Relaxed surfaces of MoLi5O5 (C2/m)

Miller indices refer to the conventional cell with roughly a = 10.0 Å, b = 5.8 Å, c = 8.6 Å, beta = 125.0°. A slab's termination, or an adsorbate's site, needn't be the most stable one. Unless it was free, the lattice is the bulk crystal's, which may come from another functional.

A (001) slab (20 Li, 4 Mo and 20 O atoms), relaxed in r2SCAN with the first 18 atoms held:
44
Lattice="5.7944 0 0 -2.7475 5.1016 0 0 0 28.4302" pbc="T T F"
Li -1.922 4.609 11.733
Mo 2.12 2.194 11.892
Li -0.819 2.353 11.892
Li 0.587 4.707 11.892
O 0.796 2.985 12.966
O 2.094 0.596 13.068
O 3.515 2.976 13.068
Li 0.72 1.3 14.215
Li 3.617 1.3 14.215
Li -0.654 3.851 14.215
Li 2.243 3.851 14.215
O -0.654 2.004 15.362
O 0.972 4.727 15.362
O -2.104 4.717 15.464
Li 2.259 0.248 16.538
Mo 5.114 0.406 16.538
Li 3.9 2.995 16.538
Li 0.614 3.094 16.697
Li 0.769 1.663 7.393
Li 3.727 1.188 7.89
O -0.571 2.112 8.434
O 2.14 2.036 8.51
O 0.914 4.586 8.535
Li 3.804 2.867 9.594
Mo 0.878 3.005 9.587
Li 2.29 0.39 9.674
Li 4.963 0.532 9.838
O -0.535 3.751 10.62
O 2.323 3.889 10.712
O 0.702 1.244 10.774
O 3.514 1.358 10.893
O 3.721 1.238 17.533
O 0.747 1.361 17.676
O 2.203 3.799 17.675
O -0.785 3.929 17.798
Li 2.298 2.089 18.615
Li -0.848 2.221 18.759
Li 0.689 4.795 18.759
Mo -2.195 4.772 18.856
O 5.034 0.454 19.846
O 2.059 0.397 19.996
O 3.674 3.101 19.996
Li 3.514 1.362 20.544
Li -1.14 4.142 21.071

A (22-3) slab (60 Li, 12 Mo and 60 O atoms), relaxed in r2SCAN:
132
Lattice="5.7944 0 0 -0.2437 17.2225 0 0 0 25.1878" pbc="T T F"
O 1.302 4.908 6.599
Li 1.849 6.802 6.734
Li 5.402 3.936 6.805
O 0.615 8.317 6.935
O 3.237 2.169 7.029
O 3.242 10.629 7.218
Li 4.699 9.272 7.3
Li 2.22 12.296 7.343
Li 1.72 0.857 7.432
O 0.555 11.066 7.407
Li 4.599 12.25 7.378
O 3.382 13.78 7.386
Li 4.977 1.304 7.539
O 0.657 2.518 7.497
Mo 2.281 3.655 7.491
O 3.827 4.736 7.528
O 3.185 7.934 7.562
Mo 1.869 9.45 7.618
Li 1.993 15.011 7.632
Li 4.712 15.064 7.555
O 0.402 16.407 7.565
Li 4.476 6.553 7.762
O 2.101 3.796 9.329
Li 3.623 10.915 9.268
O 1.998 0.631 9.448
O 4.95 0.813 9.397
O 5.032 9.488 9.432
Mo 0.589 10.85 9.416
Li 3.392 13.645 9.411
Li 0.788 2.151 9.462
Li 3.638 8.126 9.534
O 1.978 9.242 9.525
O 2.036 12.041 9.532
O 5.028 12.233 9.489
Li 0.472 13.7 9.531
Mo 0.367 16.515 9.533
Li 3.659 5.028 9.563
O 5.043 6.362 9.593
O 1.759 15.103 9.567
O 4.837 15.182 9.593
Li 3.388 1.91 9.67
Li 0.368 7.915 9.651
Li 3.222 16.422 9.688
Li 0.649 5.054 9.816
Li 2.249 0.748 11.407
O 0.583 10.828 11.43
Mo 5.156 0.69 11.494
O 0.652 2.072 11.471
O 3.577 5.059 11.536
O 0.558 7.706 11.54
O 3.533 7.93 11.48
Li 1.906 9.098 11.545
Li 5.201 9.268 11.545
Li 2.047 12.13 11.537
O 3.718 2.102 11.569
Li 5.001 3.547 11.604
Li 4.916 12.171 11.584
Li 4.617 15.03 11.585
Li 2.123 15.212 11.598
O 0.551 16.473 11.608
O 3.502 16.621 11.593
O 0.524 4.96 11.674
Mo 4.922 6.414 11.701
O 3.404 13.484 11.721
Li 2.148 3.508 11.759
Li 1.99 6.287 11.762
Li 0.813 7.903 13.426
Li 0.656 10.682 13.429
O 5.194 0.706 13.467
Mo 3.676 7.776 13.487
O 2.279 9.23 13.513
Li 3.682 2.02 13.604
Li 3.396 4.922 13.643
Li 0.897 5.092 13.643
O 2.245 6.484 13.647
Li 3.597 10.644 13.584
O 4.879 12.088 13.619
O 4.852 14.792 13.595
O 2.008 14.94 13.58
Li 0.436 16.201 13.59
Li 3.737 16.383 13.603
Li 0.756 2.06 13.651
O 5.065 6.261 13.707
O 5.021 9.131 13.652
O 2.151 12.119 13.716
Mo 3.442 13.5 13.694
O 2.22 3.362 13.758
Li 0.554 13.442 13.781
Li 2.154 9.136 15.371
Li 2.435 6.275 15.536
Li 5.21 12.28 15.518
Li 5.132 14.991 15.5
O 3.554 7.828 15.595
Li 4.939 9.162 15.625
O 3.517 16.231 15.595
O 0.801 16.31 15.62
Li 2.332 0.49 15.657
O 3.57 1.958 15.698
O 0.767 2.149 15.655
O 0.825 4.948 15.662
Li 4.96 6.065 15.654
Li 2.015 12.04 15.725
O 0.805 13.559 15.74
Mo 2.192 14.898 15.655
Li 5.205 0.545 15.776
Mo 2.214 3.34 15.772
O 3.566 4.702 15.756
O 3.647 13.377 15.791
Li 4.975 3.275 15.92
O 0.702 10.394 15.859
Li 4.121 7.638 17.425
Mo 0.934 4.74 17.569
O 5.413 6.256 17.626
Li 3.621 12.886 17.649
O 2.158 15.006 17.623
Li 3.642 16.349 17.633
Li 0.567 16.402 17.556
O 4.771 9.454 17.66
Mo 0.522 10.535 17.697
O 2.146 11.672 17.69
O 5.215 0.41 17.802
Li 0.583 1.894 17.845
Li 3.999 1.94 17.81
O 2.248 3.124 17.781
Li 1.083 13.334 17.756
Li 3.899 4.918 17.888
O 5.356 3.561 17.969
O 5.361 12.021 18.159
O 2.188 5.873 18.253
Li 3.195 10.254 18.383
Li 0.954 7.388 18.454
O 1.501 9.283 18.588

A (001) slab (20 Li, 4 Mo and 20 O atoms), relaxed in r2SCAN with the first 14 atoms held:
44
Lattice="5.7944 0 0 -2.7475 5.1016 0 0 0 27.2831" pbc="T T F"
Li -1.922 4.609 11.733
Mo 2.12 2.194 11.892
Li -0.819 2.353 11.892
Li 0.587 4.707 11.892
O 0.796 2.985 12.966
O 2.094 0.596 13.068
O 3.515 2.976 13.068
Li 0.72 1.3 14.215
Li 3.617 1.3 14.215
Li -0.654 3.851 14.215
Li 2.243 3.851 14.215
O -0.654 2.004 15.362
O 0.972 4.727 15.362
O -2.104 4.717 15.464
Li 0.85 1.296 7.5
Li -0.439 3.723 7.473
Li 2.309 3.739 7.5
Li 3.783 1.202 7.755
O -0.516 2.114 8.4
O 2.254 2.114 8.436
O 0.942 4.554 8.4
Li 2.39 0.407 9.659
Li 3.822 2.804 9.659
Mo 0.914 2.915 9.697
Li 4.961 0.498 9.838
O -0.518 3.77 10.601
O 0.732 1.194 10.72
O 2.343 3.891 10.72
O 3.562 1.334 10.89
Mo 5.034 0.454 16.49
Li 2.128 0.223 16.714
Li 3.86 3.122 16.714
Li 0.646 3.075 16.919
O 3.672 1.268 17.513
O 0.632 1.197 17.648
O 2.293 3.978 17.648
O -0.713 3.886 17.943
Li 2.374 2.043 18.902
Li -0.847 2.103 18.964
Li 0.794 4.85 18.964
Mo -1.997 4.654 19.296
O 5.098 0.416 19.828
O 2.06 0.464 20.017
O 3.615 3.068 20.017

A (11-2) slab (40 Li, 8 Mo and 40 O atoms), relaxed in r2SCAN with the first 34 atoms held:
88
Lattice="5.7944 0 0 1.2519 10.333 0 0 0 28.2562" pbc="T T F"
O 2.271 5.744 11.627
Li 6.614 7.151 11.699
Mo 3.674 7.034 11.805
O 4.998 8.34 12.072
O 2.28 8.401 12.154
Li 3.551 9.82 12.419
Li 6.448 9.82 12.419
O 3.57 0.906 12.683
O 0.852 0.967 12.765
Mo 2.176 2.273 13.032
Li 5.031 2.156 13.138
O 3.579 3.563 13.21
O 0.754 3.751 13.234
Li 4.969 4.932 13.488
Li 2.46 5.112 13.54
O 3.701 6.636 13.749
Li 2.177 7.927 14.128
Li 5.074 7.927 14.128
O 6.448 9.218 14.508
Li 0.643 0.408 14.716
Li 3.928 0.588 14.768
O 2.348 1.77 15.022
O 5.318 1.958 15.046
Li 3.866 3.365 15.118
Mo 0.927 3.247 15.224
O 2.251 4.554 15.491
O 5.327 4.615 15.573
Li 0.804 6.034 15.838
Li 3.701 6.034 15.838
O 2.075 7.452 16.102
O 5.151 7.513 16.184
Mo 6.475 8.82 16.451
Li 3.535 8.702 16.557
O 2.083 10.11 16.629
Li 3.683 5.275 7.42
O 4.739 6.661 7.682
O 1.768 9.493 7.692
Li 2.5 0.825 7.909
O 4.22 1.834 7.851
Li 6.042 8.026 7.872
Li 3.598 8.298 8.023
O 4.923 9.657 8.29
Mo 5.258 0.435 8.439
Li 5.377 3.254 8.551
O 0.928 1.699 8.687
O 3.517 4.781 9.206
Li 1.976 3.395 9.304
O 6.28 4.689 9.342
Mo 4.88 6.103 9.601
Li 1.925 5.963 9.669
O 6.309 7.403 9.766
O 3.463 7.629 9.826
Li 5.091 8.866 10.112
Li 1.909 8.635 10.224
O 5.188 0.185 10.299
Li 0.891 1.419 10.655
Li 3.696 1.356 10.905
O 2.266 2.646 11.044
Li 3.442 4.226 11.29
Li 0.834 4.452 11.385
O 5.075 5.549 11.593
O 5.045 10.287 16.683
Li 2.247 1.111 16.868
Li 5.464 1.281 16.948
O 1.017 2.865 17.213
Li 2.346 4.168 17.315
Li 5.324 4.089 17.53
O 3.683 5.41 17.92
Li 4.953 7.066 18.006
Li 2.386 7.192 18.198
O 6.587 8.195 18.457
O 3.783 8.484 18.458
Li 2.417 9.935 18.59
Mo 5.289 9.746 18.695
O 5.303 0.769 18.912
Li 0.979 2.235 19.051
O 2.583 0.834 19.155
Li 3.958 2.201 19.487
O 5.172 3.752 19.452
Mo 3.738 5.057 19.744
O 2.371 6.368 20.112
O 2.591 3.711 20.173
Li 0.852 4.886 20.29
Li 6.446 7.596 20.318
Li 3.911 7.774 20.322
O 5.039 6.164 20.469
O 5.209 9.173 20.586
Li 2.849 0.227 20.874

A (11-1) slab (30 Li, 6 Mo and 30 O atoms), relaxed in r2SCAN with the first 25 atoms held:
66
Lattice="5.7944 0 0 -1.4956 7.3857 0 0 0 28.5523" pbc="T T F"
O 0.852 3.391 11.695
Li 2.299 1.919 12.073
Li 5.196 1.919 12.073
O 3.746 0.448 12.451
O 1.028 0.539 12.496
Li 3.866 6.606 12.671
Mo 0.927 6.551 12.82
O 2.348 5.148 13.325
O -0.476 5.326 13.259
Li 3.928 3.983 13.646
Li 0.643 3.8 13.684
O 5.196 2.353 14.204
Li 0.925 1.033 14.465
Li 3.823 1.033 14.465
O 0.953 7.098 14.726
Li -0.287 5.651 15.247
Li 2.221 5.468 15.284
O 3.801 4.303 15.606
O 0.832 4.125 15.672
Mo -0.571 2.9 16.111
Li 2.283 2.845 16.259
O 0.823 1.526 16.435
O 3.899 1.618 16.479
Li 2.449 0.146 16.857
Li 5.346 0.146 16.857
Li 4.919 2.941 6.71
O 0.596 1.952 7.186
Li 2.316 0.669 7.558
Li 2.078 3.118 7.738
O 3.678 2.187 7.755
O 2.402 6.896 7.995
Mo 5.217 0.795 8.146
O -0.665 6.89 8.374
Li 3.446 5.538 8.926
Li 0.913 5.828 8.893
O 2.032 4.12 9.306
Li 3.607 2.833 9.693
O 5.205 1.455 9.899
Li 0.7 2.901 9.931
Li -0.773 7.195 10.524
Li 3.939 0.018 10.638
O 3.61 5.917 10.808
O 0.815 6.178 10.754
Mo 2.151 4.746 11.364
Li -0.793 4.608 11.507
O 3.569 3.313 11.604
O -0.511 6.026 17.173
O 2.57 6.168 17.309
Li 1.129 4.849 17.475
Mo 3.993 4.814 17.642
O 2.556 3.55 18.016
O -0.444 3.323 18.145
Li 3.752 2.12 18.334
Li 1.153 2.256 18.421
O 2.497 0.687 18.899
Li 2.488 6.6 19.194
O 3.927 5.251 19.574
Li -0.582 3.655 20.035
Li 2.631 3.824 20.037
O 1.185 2.534 20.441
Mo 2.521 1.104 20.648
O 3.784 2.522 20.796
O 3.998 0.006 21.005
Li 4.157 6.38 21.043
Li 5.452 1.491 21.282
O 1.269 0.205 21.581
